Relaxed structures from a DFT study of these cases:
- Pd vacancy in Pd2Si (P-62m)
- Si vacancy in Pd2Si (P-62m)
- interstitial Pd in Pd2Si (P-62m)
- interstitial Si in Pd2Si (P-62m)
- Pd on Si's site in Pd2Si (P-62m)
- Si on Pd's site in Pd2Si (P-62m)

They can include metastable forms and reference structures, such as a clean host or a free molecule. Learned potentials proposed many of the starting structures, and made any amorphous part.

A periodic cell (Pd119Si60), relaxed in r2SCAN:
179
Lattice="12.9425 0 0 -6.4713 11.2086 0 0 0 17.5098" pbc="T T T"
Pd 11.207 0 0
Pd 0.83 1.484 0
Pd 7.29 1.489 0
Si 3.215 1.834 0
Si 9.692 1.869 0
Si 0.002 3.744 0
Si 6.447 3.726 0
Pd -2.373 4.116 0
Pd 4.084 4.137 0
Pd 1.518 5.619 0
Pd 7.989 5.59 0
Pd -2.387 7.072 0
Pd 4.098 7.093 0
Si -0.024 7.483 0
Si 6.474 7.464 0
Si 3.221 9.34 0
Si -3.256 9.374 0
Pd 0.818 9.72 0
Pd 7.301 9.724 0
Pd 2.64 0 1.597
Pd 5.025 2.047 1.616
Pd -1.447 9.161 1.616
Si 6.384 0 1.676
Pd 8.992 0 1.75
Si 12.931 0 1.742
Pd 1.943 3.409 1.735
Pd 8.426 3.401 1.749
Si 3.236 5.608 1.749
Si 9.707 5.601 1.749
Pd 1.955 7.807 1.749
Pd 8.414 7.8 1.735
Pd -1.268 2.21 1.763
Pd -0.684 5.62 1.757
Pd 5.787 5.589 1.757
Pd 5.203 8.999 1.763
Pd 7.265 1.493 3.447
Pd 0.794 9.716 3.447
Pd 4.748 0 3.505
Pd 11.221 0 3.505
Pd 0.891 1.458 3.468
Si 3.246 1.857 3.516
Si 9.678 1.864 3.471
Si 0.007 3.72 3.49
Si 6.478 3.751 3.518
Pd -2.378 4.123 3.5
Pd 4.104 4.096 3.47
Pd 1.531 5.59 3.507
Pd 8.003 5.618 3.507
Pd -2.367 7.113 3.47
Pd 4.094 7.085 3.5
Si 0.006 7.458 3.518
Si 6.478 7.488 3.49
Si 3.206 9.344 3.471
Si -3.225 9.351 3.516
Pd -5.58 9.751 3.468
Si 0.026 0 5.242
Si 6.454 0 5.24
Pd 8.983 0 5.195
Pd -1.231 2.222 5.229
Pd 8.431 3.386 5.222
Si -3.226 5.624 5.241
Pd -0.695 5.623 5.244
Si 3.245 5.584 5.241
Pd 5.776 5.586 5.244
Pd 1.959 7.823 5.222
Pd 5.241 8.987 5.229
Pd 2.55 0 5.284
Pd 5.177 2.197 5.267
Pd 1.977 3.379 5.25
Pd -4.494 7.83 5.25
Pd -1.295 9.012 5.267
Pd 11.217 0 6.945
Pd 4.761 0 7.039
Pd 0.841 1.487 7.026
Pd 7.336 1.477 6.988
Si 3.23 1.87 7.047
Si 9.704 1.866 6.964
Si -0.007 3.738 6.993
Si 6.473 3.734 7.001
Pd 4.092 4.126 7.025
Pd 10.554 4.117 6.979
Pd 1.522 5.611 6.983
Pd 7.994 5.598 6.983
Pd -2.379 7.083 7.025
Pd 4.083 7.092 6.979
Si 0.002 7.474 7.001
Si 6.464 7.471 6.993
Si -3.241 9.338 7.047
Si 3.233 9.343 6.964
Pd 0.865 9.731 6.988
Pd 7.312 9.722 7.026
Pd 2.527 0 8.755
Si 6.509 0 8.755
Pd 9.038 0 8.755
Si 12.883 0 8.755
Pd 5.248 2.228 8.755
Pd 11.593 2.172 8.755
Pd 1.939 3.424 8.755
Pd 8.43 3.394 8.755
Pd -0.686 5.548 8.755
Si 3.226 5.632 8.755
Si 9.697 5.577 8.755
Pd 5.785 5.66 8.755
Pd 1.959 7.815 8.755
Pd 8.41 7.785 8.755
Pd -1.224 8.98 8.755
Pd 5.121 9.037 8.755
Pd 4.761 0 10.471
Pd 0.841 1.487 10.484
Pd 7.336 1.477 10.522
Si 3.23 1.87 10.462
Si 9.704 1.866 10.546
Si -0.007 3.738 10.517
Si 6.473 3.734 10.509
Pd 4.092 4.126 10.485
Pd 10.554 4.117 10.531
Pd 1.522 5.611 10.527
Pd 7.994 5.598 10.527
Pd -2.379 7.083 10.485
Pd 4.083 7.092 10.531
Si 0.002 7.474 10.509
Si 6.464 7.471 10.517
Si -3.241 9.338 10.462
Si 3.233 9.343 10.546
Pd 0.865 9.731 10.522
Pd 7.312 9.722 10.484
Pd 11.217 0 10.565
Pd 2.55 0 12.226
Pd 5.177 2.197 12.242
Pd -1.295 9.012 12.242
Si 0.026 0 12.268
Si 6.454 0 12.269
Pd 8.983 0 12.314
Pd -1.231 2.222 12.281
Pd 1.977 3.379 12.26
Pd 8.431 3.386 12.287
Si -3.226 5.624 12.268
Pd -0.695 5.623 12.266
Si 3.245 5.584 12.268
Pd 5.776 5.586 12.266
Pd -4.494 7.83 12.26
Pd 1.959 7.823 12.287
Pd 5.241 8.987 12.281
Pd 4.748 0 14.005
Pd 11.221 0 14.005
Pd 0.891 1.458 14.041
Si 3.246 1.857 13.994
Si 9.678 1.864 14.039
Si 0.007 3.72 14.02
Si 6.478 3.751 13.992
Pd -2.378 4.123 14.01
Pd 4.104 4.096 14.04
Pd 1.531 5.59 14.002
Pd 8.003 5.618 14.002
Pd -2.367 7.113 14.04
Pd 4.094 7.085 14.01
Si 0.006 7.458 13.992
Si 6.478 7.488 14.02
Si 3.206 9.344 14.039
Si -3.225 9.351 13.994
Pd -5.58 9.751 14.041
Pd 7.265 1.493 14.063
Pd 0.794 9.716 14.063
Pd -1.268 2.21 15.746
Pd 5.203 8.999 15.746
Si 6.384 0 15.834
Pd 8.992 0 15.76
Si 12.931 0 15.768
Pd 1.943 3.409 15.775
Pd 8.426 3.401 15.761
Pd -0.684 5.62 15.753
Si 3.236 5.608 15.761
Pd 5.787 5.589 15.753
Si 9.707 5.601 15.761
Pd 1.955 7.807 15.761
Pd 8.414 7.8 15.775
Pd 2.64 0 15.913
Pd 5.025 2.047 15.894
Pd -1.447 9.161 15.894

A periodic cell (Pd119Si60), relaxed in r2SCAN:
179
Lattice="12.9425 0 0 -6.4713 11.2086 0 0 0 17.5098" pbc="T T T"
Pd 7.303 1.484 0.008
Si 0.013 3.715 0.035
Pd 1.533 5.589 0.016
Pd 8.004 5.62 0.016
Si 6.484 7.494 0.035
Pd 0.832 9.724 0.008
Pd 4.701 0 0.067
Pd 0.889 1.461 0.074
Pd -5.582 9.748 0.074
Si 6.446 0 1.751
Pd 9.015 0 1.751
Si 12.901 0 1.751
Pd 5.138 2.214 1.751
Pd 11.647 2.186 1.751
Pd 2.082 3.356 1.751
Pd 8.42 3.396 1.751
Si -3.213 5.589 1.751
Pd -0.682 5.561 1.751
Si 3.258 5.62 1.751
Pd 5.789 5.647 1.751
Pd 1.948 7.813 1.751
Pd -4.389 7.853 1.751
Pd -1.333 8.994 1.751
Pd 5.176 9.023 1.751
Pd 4.701 0 3.435
Pd 0.889 1.461 3.428
Pd -5.582 9.748 3.428
Pd 11.224 0 3.532
Pd 7.303 1.484 3.494
Si 3.247 1.91 3.529
Si 9.694 1.859 3.52
Si 0.013 3.715 3.467
Si 6.484 3.751 3.506
Pd 10.562 4.098 3.509
Pd 4.126 4.164 3.527
Pd 1.533 5.589 3.486
Pd 8.004 5.62 3.486
Pd -2.345 7.045 3.527
Pd 4.09 7.11 3.509
Si 0.013 7.458 3.506
Si 6.484 7.494 3.467
Si -3.224 9.298 3.529
Si 3.223 9.35 3.52
Pd 0.832 9.724 3.494
Si 0.052 0 5.224
Pd 2.555 0 5.204
Si 6.43 0 5.237
Pd 8.994 0 5.246
Pd -1.212 2.224 5.245
Pd 5.166 2.181 5.242
Pd 1.962 3.387 5.234
Pd 8.41 3.411 5.247
Pd -4.509 7.822 5.234
Pd 1.939 7.797 5.247
Pd -1.305 9.028 5.242
Pd 5.26 8.985 5.245
Pd -0.67 5.565 5.265
Si 3.233 5.616 5.254
Pd 5.801 5.643 5.265
Si 9.705 5.593 5.254
Pd 4.743 0 7.016
Pd 11.242 0 6.96
Pd 0.875 1.473 7.01
Pd 7.316 1.484 6.989
Si 3.24 1.873 7.021
Si 9.704 1.857 6.983
Si 0 3.723 7.014
Si 6.475 3.745 6.999
Pd 4.099 4.126 6.992
Pd 10.553 4.107 6.998
Pd 1.531 5.593 7.009
Pd 8.002 5.616 7.009
Pd -2.372 7.082 6.992
Pd 4.082 7.102 6.998
Si 0.004 7.463 6.999
Si 6.472 7.486 7.014
Si -3.231 9.335 7.021
Si 3.232 9.352 6.983
Pd -5.596 9.735 7.01
Pd 0.845 9.725 6.989
Si 6.478 0 8.748
Pd 9.026 0 8.726
Pd 11.656 2.191 8.742
Pd -0.689 5.582 8.747
Pd 5.782 5.627 8.747
Pd 5.185 9.018 8.742
Pd 2.546 0 8.785
Si 12.933 0 8.752
Pd 5.212 2.215 8.756
Pd 1.98 3.393 8.761
Pd 8.422 3.399 8.752
Si -3.23 5.6 8.754
Si 3.241 5.608 8.754
Pd -4.491 7.815 8.761
Pd 1.951 7.81 8.752
Pd -1.26 8.994 8.756
Pd 4.771 0 10.506
Pd 11.223 0 10.506
Pd 0.842 1.49 10.506
Pd 7.337 1.472 10.506
Si 3.238 1.871 10.506
Si 9.706 1.864 10.506
Si -0.004 3.738 10.506
Si 6.481 3.734 10.506
Pd 4.106 4.13 10.506
Pd 10.56 4.111 10.506
Pd 1.525 5.602 10.506
Pd 7.996 5.607 10.506
Pd -2.365 7.079 10.506
Pd 4.089 7.097 10.506
Si 0.01 7.475 10.506
Si 6.467 7.471 10.506
Si -3.233 9.337 10.506
Si 3.234 9.344 10.506
Pd 0.866 9.736 10.506
Pd 7.313 9.718 10.506
Pd 2.546 0 12.227
Si 6.478 0 12.264
Pd 9.026 0 12.286
Si 12.933 0 12.26
Pd 5.212 2.215 12.256
Pd 11.656 2.191 12.27
Pd 1.98 3.393 12.251
Pd 8.422 3.399 12.259
Si -3.23 5.6 12.258
Pd -0.689 5.582 12.265
Si 3.241 5.608 12.258
Pd 5.782 5.627 12.265
Pd -4.491 7.815 12.251
Pd 1.951 7.81 12.259
Pd -1.26 8.994 12.256
Pd 5.185 9.018 12.27
Pd 4.743 0 13.995
Pd 0.875 1.473 14.002
Pd 7.316 1.484 14.023
Si 3.24 1.873 13.991
Si 9.704 1.857 14.029
Si 0 3.723 13.998
Si 6.475 3.745 14.013
Pd 4.099 4.126 14.02
Pd 10.553 4.107 14.014
Pd 1.531 5.593 14.003
Pd 8.002 5.616 14.003
Pd -2.372 7.082 14.02
Pd 4.082 7.102 14.014
Si 0.004 7.463 14.013
Si 6.472 7.486 13.998
Si -3.231 9.335 13.991
Si 3.232 9.352 14.029
Pd -5.596 9.735 14.002
Pd 0.845 9.725 14.023
Pd 11.242 0 14.052
Pd -0.67 5.565 15.747
Pd 5.801 5.643 15.747
Si 0.052 0 15.787
Pd 2.555 0 15.808
Si 6.43 0 15.775
Pd 8.994 0 15.766
Pd -1.212 2.224 15.767
Pd 5.166 2.181 15.77
Pd 1.962 3.387 15.777
Pd 8.41 3.411 15.765
Si 3.233 5.616 15.757
Si 9.705 5.593 15.757
Pd -4.509 7.822 15.777
Pd 1.939 7.797 15.765
Pd -1.305 9.028 15.77
Pd 5.26 8.985 15.767
Pd 11.224 0 17.48
Si 3.247 1.91 17.483
Si 9.694 1.859 17.491
Si 6.484 3.751 17.506
Pd 10.562 4.098 17.503
Pd 4.126 4.164 17.485
Pd -2.345 7.045 17.485
Pd 4.09 7.11 17.503
Si 0.013 7.458 17.506
Si -3.224 9.298 17.483
Si 3.223 9.35 17.491

A periodic cell (Pd119Si61), relaxed in r2SCAN:
180
Lattice="12.9425 0 0 -6.4713 11.2086 0 0 0 17.5098" pbc="T T T"
Si 4.64 0 0
Pd 11.176 0 0
Pd 0.757 1.477 0
Pd 7.308 1.504 0
Si 9.689 1.883 0
Si 3.041 2.022 0
Si -0.021 3.749 0
Si 6.489 3.767 0
Pd 10.555 4.119 0
Pd 4.126 4.159 0
Pd 1.543 5.594 0
Pd 8.014 5.615 0
Pd -2.345 7.05 0
Pd 4.083 7.09 0
Si 0.018 7.441 0
Si 6.45 7.46 0
Si -3.431 9.187 0
Si 3.218 9.325 0
Pd 0.836 9.704 0
Pd 7.228 9.732 0
Pd 2.648 0 1.591
Pd 4.982 1.961 1.575
Pd -1.49 9.248 1.575
Pd 1.928 3.418 1.742
Pd 8.399 7.79 1.742
Si 6.532 0 1.775
Pd 8.997 0 1.777
Si 12.874 0 1.757
Pd 11.615 2.196 1.784
Pd 8.397 3.425 1.758
Si -3.228 5.594 1.759
Pd -0.668 5.582 1.761
Si 3.243 5.615 1.759
Pd 5.803 5.626 1.761
Pd 1.926 7.784 1.758
Pd 5.144 9.012 1.784
Pd 4.129 4.072 3.44
Pd -2.343 7.137 3.44
Pd 4.75 0 3.542
Pd 11.213 0 3.541
Pd 0.886 1.454 3.452
Pd 7.268 1.521 3.481
Si 9.683 1.877 3.518
Si -0.005 3.715 3.51
Si 6.495 3.779 3.547
Pd -2.386 4.135 3.514
Pd 1.543 5.567 3.522
Pd 8.015 5.641 3.522
Pd 4.086 7.074 3.514
Si 0.023 7.429 3.547
Si 6.466 7.493 3.51
Si 3.212 9.332 3.518
Pd 0.797 9.687 3.481
Pd -5.586 9.754 3.452
Si 3.236 1.858 3.59
Si -3.235 9.351 3.59
Si 0.03 0 5.247
Pd 8.975 0 5.216
Pd -1.222 2.229 5.234
Pd 2 3.362 5.247
Pd 8.425 3.402 5.236
Si -3.215 5.645 5.246
Pd -0.697 5.629 5.244
Si 3.257 5.563 5.246
Pd 5.775 5.58 5.244
Pd -4.471 7.847 5.247
Pd 1.954 7.807 5.236
Pd 5.25 8.98 5.234
Pd 2.537 0 5.282
Si 6.454 0 5.263
Pd 5.18 2.204 5.281
Pd -1.291 9.004 5.281
Pd 11.219 0 6.943
Pd 4.756 0 7.037
Pd 0.841 1.487 7.029
Pd 7.337 1.484 6.998
Si 9.706 1.867 6.976
Si -0.01 3.734 7.006
Si 6.477 3.743 7.019
Pd 4.096 4.126 7.037
Pd 10.553 4.12 6.979
Pd 1.525 5.596 6.978
Pd 7.996 5.612 6.978
Pd -2.375 7.082 7.037
Pd 4.082 7.089 6.979
Si 0.006 7.466 7.019
Si 6.461 7.475 7.006
Si 3.235 9.341 6.976
Pd 0.866 9.725 6.998
Pd 7.312 9.722 7.029
Si 3.231 1.872 7.065
Si -3.241 9.336 7.065
Pd 2.525 0 8.755
Si 6.505 0 8.755
Pd 9.039 0 8.755
Si 12.882 0 8.755
Pd 5.244 2.221 8.755
Pd 11.593 2.172 8.755
Pd 1.937 3.424 8.755
Pd 8.427 3.41 8.755
Pd -0.684 5.546 8.755
Si 3.224 5.632 8.755
Si 9.695 5.577 8.755
Pd 5.788 5.663 8.755
Pd 1.955 7.799 8.755
Pd 8.408 7.785 8.755
Pd -1.228 8.988 8.755
Pd 5.122 9.037 8.755
Si 3.231 1.872 10.445
Si -3.241 9.336 10.445
Pd 4.756 0 10.473
Pd 0.841 1.487 10.481
Pd 7.337 1.484 10.512
Si 9.706 1.867 10.534
Si -0.01 3.734 10.504
Si 6.477 3.743 10.491
Pd 4.096 4.126 10.473
Pd 10.553 4.12 10.53
Pd 1.525 5.596 10.532
Pd 7.996 5.612 10.532
Pd -2.375 7.082 10.473
Pd 4.082 7.089 10.53
Si 0.006 7.466 10.491
Si 6.461 7.475 10.504
Si 3.235 9.341 10.534
Pd 0.866 9.725 10.512
Pd 7.312 9.722 10.481
Pd 11.219 0 10.566
Pd 2.537 0 12.228
Si 6.454 0 12.246
Pd 5.18 2.204 12.229
Pd -1.291 9.004 12.229
Si 0.03 0 12.263
Pd 8.975 0 12.294
Pd -1.222 2.229 12.276
Pd 2 3.362 12.263
Pd 8.425 3.402 12.274
Si -3.215 5.645 12.264
Pd -0.697 5.629 12.266
Si 3.257 5.563 12.264
Pd 5.775 5.58 12.266
Pd -4.471 7.847 12.263
Pd 1.954 7.807 12.274
Pd 5.25 8.98 12.276
Si 3.236 1.858 13.92
Si -3.235 9.351 13.92
Pd 4.75 0 13.968
Pd 11.213 0 13.969
Pd 7.268 1.521 14.029
Si 9.683 1.877 13.992
Si -0.005 3.715 14
Si 6.495 3.779 13.963
Pd -2.386 4.135 13.996
Pd 1.543 5.567 13.988
Pd 8.015 5.641 13.988
Pd 4.086 7.074 13.996
Si 0.023 7.429 13.963
Si 6.466 7.493 14
Si 3.212 9.332 13.992
Pd 0.797 9.687 14.029
Pd 0.886 1.454 14.058
Pd 4.129 4.072 14.07
Pd -2.343 7.137 14.07
Pd -5.586 9.754 14.058
Si 6.532 0 15.735
Pd 8.997 0 15.733
Pd 11.615 2.196 15.726
Pd -0.668 5.582 15.748
Pd 5.803 5.626 15.748
Pd 5.144 9.012 15.726
Si 12.874 0 15.753
Pd 1.928 3.418 15.768
Pd 8.397 3.425 15.752
Si -3.228 5.594 15.751
Si 3.243 5.615 15.751
Pd 1.926 7.784 15.752
Pd 8.399 7.79 15.768
Pd 2.648 0 15.919
Pd 4.982 1.961 15.935
Pd -1.49 9.248 15.935

A periodic cell (Pd119Si61), relaxed in r2SCAN:
180
Lattice="12.9425 0 0 -6.4713 11.2086 0 0 0 17.5098" pbc="T T T"
Si 0.022 3.726 0.015
Pd 4.142 4.205 0.014
Pd 1.543 5.612 0.009
Pd 8.015 5.596 0.009
Pd -2.329 7.004 0.014
Si 6.493 7.483 0.015
Pd 0.924 1.419 0.178
Pd -5.547 9.789 0.178
Pd 4.57 0 0.287
Si 2.407 0 1.751
Si 6.566 0 1.751
Pd 9.058 0 1.751
Si 12.597 0 1.751
Pd 11.463 2.12 1.751
Pd 5.346 2.346 1.751
Pd 8.448 3.34 1.751
Pd 2.029 3.439 1.751
Pd -0.668 5.432 1.751
Si 9.732 5.508 1.751
Si 3.261 5.7 1.751
Pd 5.803 5.777 1.751
Pd -4.442 7.77 1.751
Pd 1.977 7.869 1.751
Pd -1.125 8.862 1.751
Pd 4.992 9.088 1.751
Pd 4.57 0 3.215
Pd 0.924 1.419 3.324
Pd -5.547 9.789 3.324
Pd 7.298 1.464 3.54
Si 3.259 2.005 3.526
Si 0.022 3.726 3.487
Si 6.497 3.752 3.528
Pd 4.142 4.205 3.488
Pd 1.543 5.612 3.493
Pd 8.015 5.596 3.493
Pd -2.329 7.004 3.488
Si 0.026 7.456 3.528
Si 6.493 7.483 3.487
Si -3.212 9.204 3.526
Pd 0.827 9.744 3.54
Si 9.673 1.861 3.623
Pd 10.557 4.084 3.554
Pd 4.086 7.125 3.554
Si 3.202 9.347 3.623
Pd 11.203 0 3.665
Si 0.119 0 5.243
Pd 2.577 0 5.235
Si 6.351 0 5.23
Pd 5.061 2.108 5.197
Pd -1.061 2.272 5.226
Pd 1.969 3.364 5.205
Pd -4.502 7.845 5.205
Pd 5.411 8.937 5.226
Pd -1.41 9.1 5.197
Pd 8.962 0 5.292
Pd 8.386 3.423 5.267
Si -3.233 5.611 5.261
Pd -0.659 5.594 5.272
Si 3.238 5.597 5.261
Pd 5.812 5.615 5.272
Pd 1.915 7.786 5.267
Pd 11.251 0 6.901
Pd 0.902 1.469 7.045
Pd 7.273 1.496 6.969
Si 9.688 1.854 6.976
Si 6.479 3.762 7.027
Pd 4.104 4.112 6.993
Pd 10.563 4.097 6.973
Pd 1.543 5.573 7.009
Pd 8.015 5.636 7.009
Pd -2.368 7.096 6.993
Pd 4.092 7.111 6.973
Si 0.007 7.446 7.027
Si 3.216 9.354 6.976
Pd -5.569 9.739 7.045
Pd 0.802 9.713 6.969
Pd 4.742 0 7.07
Si 3.25 1.867 7.089
Si 0.011 3.717 7.051
Si 6.482 7.492 7.051
Si -3.221 9.341 7.089
Pd 9.028 0 8.679
Pd 11.626 2.172 8.723
Pd 8.438 3.39 8.732
Si -3.219 5.588 8.749
Pd -0.687 5.568 8.737
Si 3.252 5.621 8.749
Pd 5.784 5.64 8.737
Pd 1.966 7.818 8.732
Pd 5.155 9.037 8.723
Pd 2.541 0 8.832
Si 6.501 0 8.753
Si 12.907 0 8.755
Pd 5.233 2.23 8.782
Pd 1.988 3.403 8.783
Pd -4.483 7.805 8.783
Pd -1.239 8.979 8.782
Pd 4.788 0 10.506
Pd 11.205 0 10.506
Pd 0.815 1.501 10.506
Pd 7.365 1.467 10.506
Si 3.238 1.879 10.506
Si 9.713 1.867 10.506
Si -0.001 3.748 10.506
Si 6.492 3.729 10.506
Pd 4.117 4.148 10.506
Pd 10.567 4.106 10.506
Pd 1.531 5.621 10.506
Pd 8.002 5.587 10.506
Pd -2.354 7.06 10.506
Pd 4.096 7.103 10.506
Si 0.021 7.48 10.506
Si 6.471 7.46 10.506
Si -3.234 9.33 10.506
Si 3.242 9.342 10.506
Pd 0.894 9.742 10.506
Pd 7.287 9.707 10.506
Pd 2.541 0 12.18
Pd 5.233 2.23 12.229
Pd 1.988 3.403 12.229
Pd -4.483 7.805 12.229
Pd -1.239 8.979 12.229
Si 6.501 0 12.258
Pd 9.028 0 12.332
Si 12.907 0 12.257
Pd 11.626 2.172 12.289
Pd 8.438 3.39 12.279
Si -3.219 5.588 12.263
Pd -0.687 5.568 12.275
Si 3.252 5.621 12.263
Pd 5.784 5.64 12.275
Pd 1.966 7.818 12.279
Pd 5.155 9.037 12.289
Pd 4.742 0 13.941
Si 3.25 1.867 13.922
Si -3.221 9.341 13.922
Pd 0.902 1.469 13.967
Pd 7.273 1.496 14.043
Si 9.688 1.854 14.036
Si 0.011 3.717 13.961
Si 6.479 3.762 13.985
Pd 4.104 4.112 14.019
Pd 10.563 4.097 14.039
Pd 1.543 5.573 14.003
Pd 8.015 5.636 14.003
Pd -2.368 7.096 14.019
Pd 4.092 7.111 14.039
Si 0.007 7.446 13.985
Si 6.482 7.492 13.961
Si 3.216 9.354 14.036
Pd -5.569 9.739 13.967
Pd 0.802 9.713 14.043
Pd 11.251 0 14.11
Pd 8.962 0 15.72
Pd 8.386 3.423 15.745
Pd -0.659 5.594 15.74
Pd 5.812 5.615 15.74
Pd 1.915 7.786 15.745
Si 0.119 0 15.769
Pd 2.577 0 15.776
Si 6.351 0 15.782
Pd 5.061 2.108 15.815
Pd -1.061 2.272 15.786
Pd 1.969 3.364 15.807
Si -3.233 5.611 15.751
Si 3.238 5.597 15.751
Pd -4.502 7.845 15.807
Pd 5.411 8.937 15.786
Pd -1.41 9.1 15.815
Pd 11.203 0 17.347
Si 9.673 1.861 17.389
Si 3.202 9.347 17.389
Pd 7.298 1.464 17.471
Si 3.259 2.005 17.486
Si 6.497 3.752 17.484
Pd 10.557 4.084 17.458
Pd 4.086 7.125 17.458
Si 0.026 7.456 17.484
Si -3.212 9.204 17.486
Pd 0.827 9.744 17.471

A periodic cell (Pd121Si59), relaxed in r2SCAN:
180
Lattice="12.9425 0 0 -6.4713 11.2086 0 0 0 17.5098" pbc="T T T"
Pd 0.919 1.304 0
Pd 7.313 1.487 0
Si 9.675 1.842 0
Si 3.274 1.853 0
Pd 0 3.736 0
Si 6.495 3.738 0
Pd 4.183 4.193 0
Pd 10.377 4.156 0
Pd 7.961 5.623 0
Pd 1.647 5.748 0
Pd -2.487 7.13 0
Pd 4.125 7.107 0
Si -0.006 7.513 0
Si 6.471 7.472 0
Si 3.225 9.319 0
Si -3.249 9.36 0
Pd 0.867 9.736 0
Pd 7.328 9.687 0
Pd 4.776 11.094 0
Pd -1.709 11.194 0
Pd 11.403 2.022 1.748
Pd 2.254 3.259 1.748
Pd -0.714 5.927 1.748
Si 6.471 0 1.761
Pd 9.022 0.03 1.757
Pd 5.17 2.194 1.757
Pd 8.315 3.447 1.801
Si 3.283 5.626 1.773
Si 9.665 5.634 1.773
Pd 5.808 5.676 1.811
Pd 8.358 7.796 1.811
Pd 2.063 7.889 1.801
Pd 5.247 8.945 1.811
Pd -1.249 8.984 1.757
Pd -3.907 11.082 1.801
Si 6.467 11.157 1.773
Si 0 3.736 2.51
Pd 0.779 1.576 3.435
Pd -2.26 4.142 3.435
Pd 1.481 5.491 3.435
Pd 7.32 1.474 3.525
Si 3.237 1.866 3.53
Si 9.705 1.868 3.53
Pd 4.149 4.142 3.538
Pd -2.426 7.127 3.538
Si 0.001 7.474 3.53
Pd 0.852 9.737 3.525
Pd 4.748 11.149 3.538
Pd -1.7 11.206 3.525
Si 6.499 3.731 3.579
Pd 8.01 5.598 3.578
Pd 4.079 7.077 3.578
Si 6.471 7.472 3.569
Si 3.217 9.319 3.579
Si -3.245 9.367 3.579
Pd -5.617 9.742 3.578
Pd 2.524 0.148 5.229
Pd 8.573 3.344 5.229
Pd 1.845 7.716 5.229
Si 6.471 0 5.28
Si -0.018 0.066 5.251
Pd 5.203 2.21 5.286
Pd 11.53 2.15 5.287
Pd 2.08 3.306 5.287
Si -3.169 5.586 5.251
Si 3.187 5.556 5.251
Pd 5.783 5.611 5.29
Pd -0.667 5.753 5.287
Pd 8.427 7.807 5.29
Pd -1.28 9.005 5.286
Pd 5.203 8.999 5.29
Pd 2.548 11.202 5.286
Si 0 3.736 6.861
Pd 4.742 0.011 7.008
Pd 0.804 1.503 7.015
Pd 7.346 1.492 7.008
Si 3.222 1.893 7.042
Si 9.735 1.868 7.042
Si 6.488 3.731 7.022
Pd 4.131 4.146 7.047
Pd -2.336 4.156 7.015
Pd 1.532 5.549 7.015
Pd 8.009 5.563 6.975
Pd -2.421 7.109 7.047
Pd 4.049 7.095 6.975
Si -0.014 7.448 7.042
Si 6.471 7.472 6.957
Si 3.223 9.329 7.022
Si -3.239 9.357 7.022
Pd 0.855 9.705 7.008
Pd -5.587 9.758 6.975
Pd 4.76 11.162 7.047
Si 6.471 0 8.755
Pd 2.534 0.052 8.755
Pd 5.224 2.202 8.755
Pd 11.616 2.194 8.755
Pd 1.999 3.359 8.755
Pd 8.485 3.384 8.755
Si 3.247 5.623 8.755
Si 9.685 5.605 8.755
Pd -0.672 5.656 8.755
Pd 5.809 5.723 8.755
Pd 1.924 7.773 8.755
Pd 8.317 7.774 8.755
Pd 5.287 8.921 8.755
Pd -1.283 9.028 8.755
Si -6.461 11.189 8.755
Pd 2.53 11.188 8.755
Pd 4.742 0.011 10.502
Pd 0.804 1.503 10.495
Pd 7.346 1.492 10.502
Si 3.222 1.893 10.468
Si 9.735 1.868 10.468
Si 6.488 3.731 10.488
Pd 4.131 4.146 10.463
Pd -2.336 4.156 10.495
Pd 1.532 5.549 10.495
Pd 8.009 5.563 10.534
Pd -2.421 7.109 10.463
Pd 4.049 7.095 10.534
Si -0.014 7.448 10.468
Si 3.223 9.329 10.488
Si -3.239 9.357 10.488
Pd 0.855 9.705 10.502
Pd -5.587 9.758 10.534
Pd 4.76 11.162 10.463
Si 0 3.736 10.649
Si 6.471 7.472 10.552
Si 6.471 0 12.23
Pd 5.203 2.21 12.224
Pd 11.53 2.15 12.223
Pd 2.08 3.306 12.223
Pd 5.783 5.611 12.22
Pd -0.667 5.753 12.223
Pd 8.427 7.807 12.22
Pd -1.28 9.005 12.224
Pd 5.203 8.999 12.22
Pd 2.548 11.202 12.224
Si -0.018 0.066 12.259
Pd 2.524 0.148 12.281
Pd 8.573 3.344 12.281
Si -3.169 5.586 12.259
Si 3.187 5.556 12.259
Pd 1.845 7.716 12.281
Si 6.499 3.731 13.931
Pd 8.01 5.598 13.932
Pd 4.079 7.077 13.932
Si 6.471 7.472 13.941
Si 3.217 9.319 13.931
Si -3.245 9.367 13.931
Pd -5.617 9.742 13.932
Pd 7.32 1.474 13.985
Si 3.237 1.866 13.98
Si 9.705 1.868 13.98
Pd 4.149 4.142 13.972
Pd -2.426 7.127 13.972
Si 0.001 7.474 13.98
Pd 0.852 9.737 13.985
Pd 4.748 11.149 13.972
Pd -1.7 11.206 13.985
Pd 0.779 1.576 14.075
Pd -2.26 4.142 14.075
Pd 1.481 5.491 14.075
Si 0 3.736 14.999
Si 6.471 0 15.748
Pd 8.315 3.447 15.709
Si 3.283 5.626 15.736
Si 9.665 5.634 15.736
Pd 5.808 5.676 15.699
Pd 8.358 7.796 15.699
Pd 2.063 7.889 15.709
Pd 5.247 8.945 15.699
Pd -3.907 11.082 15.709
Si 6.467 11.157 15.736
Pd 9.022 0.03 15.753
Pd 11.403 2.022 15.761
Pd 5.17 2.194 15.753
Pd 2.254 3.259 15.761
Pd -0.714 5.927 15.761
Pd -1.249 8.984 15.753
